Relaxed structures from a DFT study of Pt on Ni's site in Ni (Fm-3m)

They can include metastable forms and reference structures, such as a clean host or a free molecule. Learned potentials proposed many of the starting structures, and made any amorphous part.

A periodic cell (Ni107Pt, net moment 74.4 μB), relaxed in RPBE:
108
Lattice="0 -10.6589 0 -10.6589 0 0 0 0 -10.6589" pbc="T T T"
Ni -7.1 -8.883 -8.887
Ni -3.567 -8.882 -8.887
Pt -0.004 -8.883 -8.888
Ni -8.852 -7.071 -8.888
Ni -5.333 -7.104 -8.888
Ni -1.816 -7.071 -8.887
Ni -7.102 -5.321 -8.888
Ni -3.566 -5.321 -8.888
Ni -0.004 -5.319 -8.888
Ni -8.884 -3.553 -8.888
Ni -5.334 -3.553 -8.889
Ni -1.784 -3.553 -8.889
Ni -7.101 -1.785 -8.889
Ni -3.565 -1.785 -8.888
Ni -0.004 -1.787 -8.888
Ni -8.852 -0.036 -8.888
Ni -5.332 -0.003 -8.888
Ni -1.815 -0.036 -8.887
Ni -8.852 -8.884 -7.077
Ni -5.332 -8.882 -7.109
Ni -1.816 -8.883 -7.076
Ni -7.1 -7.1 -7.106
Ni -3.565 -7.101 -7.106
Ni -0.005 -7.071 -7.077
Ni -8.881 -5.32 -7.106
Ni -5.334 -5.326 -7.11
Ni -1.787 -5.321 -7.106
Ni -7.107 -3.553 -7.11
Ni -3.561 -3.554 -7.11
Ni -0.004 -3.553 -7.109
Ni -8.881 -1.786 -7.106
Ni -5.333 -1.78 -7.11
Ni -1.787 -1.786 -7.106
Ni -7.101 -0.006 -7.105
Ni -3.565 -0.006 -7.106
Ni -0.004 -0.036 -7.077
Ni -7.101 -8.883 -5.327
Ni -3.565 -8.883 -5.327
Ni -0.004 -8.883 -5.324
Ni -8.881 -7.099 -5.326
Ni -5.334 -7.104 -5.332
Ni -1.787 -7.1 -5.326
Ni -7.107 -5.326 -5.332
Ni -3.561 -5.326 -5.332
Ni -0.004 -5.321 -5.327
Ni -8.884 -3.552 -5.332
Ni -5.334 -3.553 -5.334
Ni -1.783 -3.554 -5.331
Ni -7.106 -1.78 -5.332
Ni -3.561 -1.78 -5.331
Ni -0.003 -1.786 -5.326
Ni -8.88 -0.006 -5.326
Ni -5.333 -0.002 -5.332
Ni -1.787 -0.006 -5.326
Ni -8.883 -8.882 -3.559
Ni -5.334 -8.883 -3.559
Ni -1.783 -8.882 -3.559
Ni -7.107 -7.104 -3.559
Ni -3.561 -7.104 -3.559
Ni -0.003 -7.103 -3.559
Ni -8.884 -5.326 -3.559
Ni -5.334 -5.328 -3.559
Ni -1.783 -5.327 -3.559
Ni -7.108 -3.553 -3.559
Ni -3.559 -3.553 -3.559
Ni -0.004 -3.553 -3.559
Ni -8.884 -1.78 -3.558
Ni -5.334 -1.779 -3.559
Ni -1.783 -1.78 -3.558
Ni -7.106 -0.002 -3.559
Ni -3.56 -0.002 -3.559
Ni -0.004 -0.003 -3.558
Ni -7.101 -8.882 -1.79
Ni -3.565 -8.882 -1.791
Ni -0.004 -8.882 -1.792
Ni -8.88 -7.101 -1.79
Ni -5.333 -7.104 -1.785
Ni -1.786 -7.1 -1.791
Ni -7.106 -5.327 -1.786
Ni -3.561 -5.327 -1.786
Ni -0.004 -5.321 -1.791
Ni -8.884 -3.554 -1.786
Ni -5.334 -3.553 -1.784
Ni -1.783 -3.553 -1.786
Ni -7.107 -1.78 -1.786
Ni -3.561 -1.78 -1.786
Ni -0.004 -1.785 -1.79
Ni -8.88 -0.006 -1.791
Ni -5.333 -0.002 -1.786
Ni -1.786 -0.006 -1.791
Ni -8.851 -8.882 -0.04
Ni -5.333 -8.883 -0.008
Ni -1.815 -8.882 -0.042
Ni -7.102 -7.1 -0.012
Ni -3.566 -7.1 -0.012
Ni -0.003 -7.071 -0.041
Ni -8.88 -5.321 -0.011
Ni -5.334 -5.327 -0.008
Ni -1.787 -5.321 -0.012
Ni -7.106 -3.554 -0.008
Ni -3.561 -3.554 -0.009
Ni -0.004 -3.554 -0.009
Ni -8.881 -1.785 -0.012
Ni -5.333 -1.78 -0.008
Ni -1.787 -1.786 -0.013
Ni -7.101 -0.007 -0.012
Ni -3.566 -0.006 -0.013
Ni -0.004 -0.036 -0.041

A periodic cell (Ni107Pt, net moment 70.5 μB), relaxed in RPBE:
108
Lattice="0 -10.6589 0 -10.6589 0 0 0 0 -10.6589" pbc="T T T"
Ni -7.096 -8.882 -8.882
Ni -3.563 -8.882 -8.882
Pt 0 -8.882 -8.882
Ni -8.847 -7.071 -8.882
Ni -5.329 -7.103 -8.882
Ni -1.812 -7.071 -8.882
Ni -7.097 -5.321 -8.882
Ni -3.561 -5.321 -8.882
Ni 0 -5.319 -8.882
Ni -8.88 -3.553 -8.882
Ni -5.329 -3.553 -8.882
Ni -1.779 -3.553 -8.882
Ni -7.097 -1.785 -8.882
Ni -3.561 -1.785 -8.882
Ni 0 -1.787 -8.882
Ni -8.847 -0.035 -8.882
Ni -5.329 -0.003 -8.882
Ni -1.812 -0.035 -8.882
Ni -8.847 -8.882 -7.071
Ni -5.329 -8.882 -7.103
Ni -1.812 -8.882 -7.071
Ni -7.097 -7.1 -7.1
Ni -3.562 -7.1 -7.1
Ni 0 -7.071 -7.071
Ni -8.876 -5.321 -7.1
Ni -5.329 -5.326 -7.104
Ni -1.783 -5.321 -7.1
Ni -7.103 -3.553 -7.104
Ni -3.556 -3.553 -7.104
Ni 0 -3.553 -7.103
Ni -8.876 -1.785 -7.1
Ni -5.329 -1.78 -7.104
Ni -1.783 -1.785 -7.1
Ni -7.097 -0.006 -7.1
Ni -3.562 -0.006 -7.1
Ni 0 -0.035 -7.071
Ni -7.097 -8.882 -5.321
Ni -3.561 -8.882 -5.321
Ni 0 -8.882 -5.319
Ni -8.876 -7.1 -5.321
Ni -5.329 -7.104 -5.326
Ni -1.783 -7.1 -5.321
Ni -7.102 -5.326 -5.326
Ni -3.556 -5.326 -5.326
Ni 0 -5.321 -5.321
Ni -8.88 -3.553 -5.326
Ni -5.329 -3.553 -5.328
Ni -1.779 -3.553 -5.326
Ni -7.102 -1.78 -5.326
Ni -3.556 -1.78 -5.326
Ni 0 -1.785 -5.321
Ni -8.876 -0.006 -5.321
Ni -5.329 -0.002 -5.326
Ni -1.783 -0.006 -5.321
Ni -8.88 -8.882 -3.553
Ni -5.329 -8.882 -3.553
Ni -1.779 -8.882 -3.553
Ni -7.103 -7.104 -3.553
Ni -3.556 -7.104 -3.553
Ni 0 -7.103 -3.553
Ni -8.88 -5.326 -3.553
Ni -5.329 -5.328 -3.553
Ni -1.779 -5.326 -3.553
Ni -7.104 -3.553 -3.553
Ni -3.555 -3.553 -3.553
Ni 0 -3.553 -3.553
Ni -8.88 -1.78 -3.553
Ni -5.329 -1.778 -3.553
Ni -1.779 -1.78 -3.553
Ni -7.103 -0.002 -3.553
Ni -3.556 -0.002 -3.553
Ni 0 -0.003 -3.553
Ni -7.097 -8.882 -1.785
Ni -3.561 -8.882 -1.785
Ni 0 -8.882 -1.787
Ni -8.876 -7.1 -1.785
Ni -5.329 -7.104 -1.78
Ni -1.783 -7.1 -1.785
Ni -7.102 -5.326 -1.78
Ni -3.556 -5.326 -1.78
Ni 0 -5.321 -1.785
Ni -8.88 -3.553 -1.78
Ni -5.329 -3.553 -1.778
Ni -1.779 -3.553 -1.78
Ni -7.102 -1.78 -1.78
Ni -3.556 -1.78 -1.78
Ni 0 -1.785 -1.785
Ni -8.876 -0.006 -1.785
Ni -5.329 -0.002 -1.78
Ni -1.783 -0.006 -1.785
Ni -8.847 -8.882 -0.035
Ni -5.329 -8.882 -0.003
Ni -1.812 -8.882 -0.035
Ni -7.097 -7.1 -0.006
Ni -3.562 -7.1 -0.006
Ni 0 -7.071 -0.035
Ni -8.876 -5.321 -0.006
Ni -5.329 -5.326 -0.002
Ni -1.783 -5.321 -0.006
Ni -7.103 -3.553 -0.002
Ni -3.556 -3.553 -0.002
Ni 0 -3.553 -0.003
Ni -8.876 -1.785 -0.006
Ni -5.329 -1.78 -0.002
Ni -1.783 -1.785 -0.006
Ni -7.097 -0.006 -0.006
Ni -3.562 -0.006 -0.006
Ni 0 -0.035 -0.035

A periodic cell (Ni107Pt, net moment 67.1 μB), relaxed in PBEsol:
108
Lattice="0 -10.388 0 -10.388 0 0 0 0 -10.388" pbc="T T T"
Ni -6.916 -8.657 -8.657
Ni -3.472 -8.657 -8.657
Pt 0 -8.657 -8.657
Ni -8.621 -6.889 -8.657
Ni -5.194 -6.923 -8.657
Ni -1.767 -6.889 -8.657
Ni -6.916 -5.185 -8.657
Ni -3.472 -5.185 -8.657
Ni 0 -5.185 -8.657
Ni -8.654 -3.463 -8.657
Ni -5.194 -3.463 -8.657
Ni -1.734 -3.463 -8.657
Ni -6.916 -1.74 -8.657
Ni -3.472 -1.74 -8.657
Ni 0 -1.741 -8.657
Ni -8.621 -0.036 -8.657
Ni -5.194 -0.003 -8.657
Ni -1.767 -0.036 -8.657
Ni -8.621 -8.657 -6.889
Ni -5.194 -8.657 -6.923
Ni -1.767 -8.657 -6.889
Ni -6.916 -6.919 -6.919
Ni -3.472 -6.919 -6.919
Ni 0 -6.889 -6.889
Ni -8.651 -5.185 -6.919
Ni -5.194 -5.191 -6.923
Ni -1.737 -5.185 -6.919
Ni -6.922 -3.463 -6.923
Ni -3.466 -3.463 -6.923
Ni 0 -3.463 -6.923
Ni -8.651 -1.741 -6.919
Ni -5.194 -1.735 -6.923
Ni -1.737 -1.741 -6.919
Ni -6.916 -0.006 -6.919
Ni -3.472 -0.006 -6.919
Ni 0 -0.036 -6.889
Ni -6.916 -8.657 -5.185
Ni -3.472 -8.657 -5.185
Ni 0 -8.657 -5.185
Ni -8.651 -6.919 -5.185
Ni -5.194 -6.923 -5.191
Ni -1.737 -6.919 -5.185
Ni -6.922 -5.191 -5.191
Ni -3.466 -5.191 -5.191
Ni 0 -5.185 -5.185
Ni -8.654 -3.463 -5.191
Ni -5.194 -3.463 -5.192
Ni -1.734 -3.463 -5.191
Ni -6.922 -1.735 -5.191
Ni -3.466 -1.735 -5.191
Ni 0 -1.74 -5.185
Ni -8.651 -0.006 -5.185
Ni -5.194 -0.002 -5.191
Ni -1.737 -0.006 -5.185
Ni -8.654 -8.657 -3.463
Ni -5.194 -8.657 -3.463
Ni -1.734 -8.657 -3.463
Ni -6.922 -6.923 -3.463
Ni -3.466 -6.923 -3.463
Ni 0 -6.923 -3.463
Ni -8.654 -5.191 -3.463
Ni -5.194 -5.192 -3.463
Ni -1.734 -5.191 -3.463
Ni -6.923 -3.463 -3.463
Ni -3.465 -3.463 -3.463
Ni 0 -3.463 -3.463
Ni -8.654 -1.735 -3.463
Ni -5.194 -1.733 -3.463
Ni -1.734 -1.735 -3.463
Ni -6.922 -0.002 -3.463
Ni -3.466 -0.002 -3.463
Ni 0 -0.003 -3.463
Ni -6.916 -8.657 -1.74
Ni -3.472 -8.657 -1.74
Ni 0 -8.657 -1.741
Ni -8.651 -6.919 -1.741
Ni -5.194 -6.923 -1.735
Ni -1.737 -6.919 -1.741
Ni -6.922 -5.191 -1.735
Ni -3.466 -5.191 -1.735
Ni 0 -5.185 -1.74
Ni -8.654 -3.463 -1.735
Ni -5.194 -3.463 -1.733
Ni -1.734 -3.463 -1.735
Ni -6.922 -1.735 -1.735
Ni -3.466 -1.735 -1.735
Ni 0 -1.74 -1.74
Ni -8.651 -0.006 -1.741
Ni -5.194 -0.002 -1.735
Ni -1.737 -0.006 -1.741
Ni -8.621 -8.657 -0.036
Ni -5.194 -8.657 -0.003
Ni -1.767 -8.657 -0.036
Ni -6.916 -6.919 -0.006
Ni -3.472 -6.919 -0.006
Ni 0 -6.889 -0.036
Ni -8.651 -5.185 -0.006
Ni -5.194 -5.191 -0.002
Ni -1.737 -5.185 -0.006
Ni -6.922 -3.463 -0.002
Ni -3.466 -3.463 -0.002
Ni 0 -3.463 -0.003
Ni -8.651 -1.741 -0.006
Ni -5.194 -1.735 -0.002
Ni -1.737 -1.741 -0.006
Ni -6.916 -0.006 -0.006
Ni -3.472 -0.006 -0.006
Ni 0 -0.036 -0.036
